Relaxed structures: R-3m PtCoO2(01-12) on R-3m Y2C(0001)

4 cells of PtCoO2(01-12) on 6 of Y2C(0001), with [01-1-1] along [10-10]; the film is strained by +1.5% and −3.8% in the plane and +0.9% along its normal. The learned potential PET-MAD placed the film on the substrate, for up to three pairs of terminations. DFT then relaxed up to 6 Å on each side of the interface, with the rest of the substrate held and the rest of the film rigid, and the same atoms of each slab alone.

The interface (12 C, 20 Co, 40 O, 20 Pt and 24 Y atoms), relaxed in r2SCAN+rVV10:
116
Lattice="0 6.253 0 -10.8306 0 0 0 0 34.56" pbc="T T F"
Y -10.813 2.097 6.66
Y -7.203 2.097 6.66
Y -3.593 2.097 6.66
Y -9.008 5.223 6.66
Y -5.398 5.223 6.66
Y -1.788 5.223 6.66
C -9.011 1.056 7.954
C -5.401 1.056 7.954
C -1.791 1.056 7.954
C -10.816 4.183 7.954
C -7.206 4.183 7.954
C -3.596 4.183 7.954
Y -10.811 0.013 9.339
Y -7.201 0.013 9.339
Y -3.59 0.013 9.339
Y -9.006 3.139 9.339
Y -5.396 3.139 9.339
Y -1.785 3.139 9.339
Y -9.043 1.068 12.838
Y -5.428 1.094 12.772
Y -1.814 1.069 12.841
Y -7.238 4.176 12.768
Y -3.618 4.178 12.771
Y -0.013 4.169 12.886
C -7.221 0.034 13.967
C -3.639 0.035 13.974
C -5.428 3.163 14.013
C -0.015 0.012 14.13
C -9.033 3.118 14.106
C -1.825 3.117 14.11
Y -5.436 5.247 15.414
Y -8.894 5.19 15.477
Y -1.96 5.193 15.477
Y -0.007 1.984 15.603
Y -7.163 2.147 15.576
Y -3.695 2.147 15.572
O -6.902 4.55 17.001
O -4.004 4.557 17.017
O -9.566 4.713 17.472
O -1.354 4.722 17.492
Co -5.454 3.396 17.654
Pt -6.826 0.276 17.785
Pt -4.09 0.284 17.786
Co -8.218 3.455 17.804
Co -2.695 3.462 17.817
Pt -9.527 0.408 17.98
Pt -1.39 0.416 17.988
Co -0.045 3.564 17.98
O -6.818 2.267 18.316
O -4.094 2.271 18.323
O -9.534 2.342 18.482
O -1.382 2.346 18.49
O -5.458 3.98 19.709
O -8.144 3.994 19.791
O -2.772 3.996 19.797
O -0.041 4 19.867
Co -6.799 2.795 20.236
Co -4.117 2.796 20.239
Co -9.503 2.813 20.307
Co -1.411 2.814 20.311
Pt -8.145 5.906 20.325
Pt -5.458 5.89 20.285
Pt -2.771 5.909 20.326
Pt -0.042 5.929 20.342
O -8.153 1.605 20.82
O -5.458 1.589 20.801
O -2.762 1.607 20.821
O -0.042 1.618 20.835
O -9.515 3.285 22.138
O -6.807 3.283 22.098
O -4.109 3.283 22.099
O -1.4 3.285 22.141
Co -8.165 2.091 22.654
Co -5.458 2.091 22.654
Co -2.75 2.091 22.654
Co -0.042 2.091 22.654
Pt -9.52 5.218 22.654
Pt -6.812 5.218 22.654
Pt -4.104 5.218 22.654
Pt -1.397 5.218 22.654
O -9.519 0.908 23.192
O -6.811 0.908 23.192
O -4.103 0.908 23.192
O -1.396 0.908 23.192
O -8.166 2.588 24.471
O -5.458 2.588 24.471
O -2.751 2.588 24.471
O -0.043 2.588 24.471
Co -9.52 1.41 25.026
Co -6.812 1.41 25.026
Co -4.104 1.41 25.026
Co -1.397 1.41 25.026
Pt -8.167 4.532 24.976
Pt -5.459 4.532 24.976
Pt -2.751 4.532 24.976
Pt -0.044 4.532 24.976
O -8.165 0.225 25.537
O -5.458 0.225 25.537
O -2.75 0.225 25.537
O -0.043 0.225 25.537
O -9.517 1.883 26.883
O -6.81 1.883 26.883
O -4.102 1.883 26.883
O -1.395 1.883 26.883
Co -8.163 0.604 27.348
Co -5.455 0.604 27.348
Co -2.748 0.604 27.348
Co -0.04 0.604 27.348
Pt -9.518 3.859 27.308
Pt -6.81 3.859 27.308
Pt -4.103 3.859 27.308
Pt -1.395 3.859 27.308
O -9.517 5.746 27.868
O -6.81 5.746 27.868
O -4.102 5.746 27.868
O -1.395 5.746 27.868

The strained slab of R-3m PtCoO2(01-12) alone (20 Co, 40 O and 20 Pt atoms), relaxed in r2SCAN+rVV10:
80
Lattice="0 6.253 0 -10.8306 0 0 0 0 24" pbc="T T F"
O -9.525 4.71 6.77
O -6.818 4.71 6.77
O -4.11 4.71 6.77
O -1.402 4.71 6.77
Pt -9.526 0.35 7.321
Pt -6.818 0.35 7.321
Pt -4.111 0.35 7.322
Pt -1.403 0.35 7.321
Co -8.171 3.606 7.293
Co -5.464 3.606 7.293
Co -2.756 3.606 7.293
Co -0.049 3.605 7.293
O -9.525 2.332 7.77
O -6.818 2.332 7.77
O -4.11 2.332 7.77
O -1.402 2.332 7.77
O -8.172 3.99 9.111
O -5.464 3.99 9.111
O -2.756 3.99 9.111
O -0.049 3.99 9.111
Co -9.525 2.792 9.613
Co -6.818 2.792 9.613
Co -4.11 2.792 9.613
Co -1.403 2.792 9.613
Pt -8.172 5.92 9.651
Pt -5.464 5.92 9.651
Pt -2.757 5.92 9.651
Pt -0.049 5.92 9.651
O -8.172 1.6 10.166
O -5.464 1.6 10.166
O -2.756 1.6 10.166
O -0.049 1.6 10.166
O -9.526 3.282 11.463
O -6.818 3.282 11.463
O -4.111 3.282 11.463
O -1.403 3.282 11.463
Co -8.172 2.091 11.999
Co -5.464 2.091 11.999
Co -2.756 2.091 11.999
Co -0.049 2.091 11.999
Pt -9.526 5.217 11.999
Pt -6.819 5.217 11.999
Pt -4.111 5.217 11.999
Pt -1.403 5.217 11.999
O -9.525 0.908 12.537
O -6.817 0.908 12.537
O -4.11 0.908 12.537
O -1.402 0.908 12.537
O -8.172 2.587 13.817
O -5.465 2.587 13.817
O -2.757 2.587 13.817
O -0.05 2.587 13.817
Pt -8.173 4.531 14.321
Pt -5.465 4.531 14.321
Pt -2.758 4.531 14.321
Pt -0.05 4.531 14.321
Co -9.526 1.409 14.371
Co -6.818 1.409 14.371
Co -4.111 1.409 14.371
Co -1.403 1.409 14.371
O -8.172 0.224 14.882
O -5.464 0.224 14.882
O -2.756 0.224 14.882
O -0.049 0.224 14.882
O -9.524 1.882 16.229
O -6.816 1.882 16.229
O -4.109 1.882 16.229
O -1.401 1.882 16.229
Co -8.169 0.603 16.693
Co -5.462 0.603 16.693
Co -2.754 0.603 16.693
Co -0.046 0.603 16.693
Pt -9.524 3.858 16.653
Pt -6.817 3.858 16.653
Pt -4.109 3.858 16.653
Pt -1.401 3.858 16.653
O -9.524 5.746 17.213
O -6.816 5.746 17.213
O -4.109 5.746 17.213
O -1.401 5.746 17.213
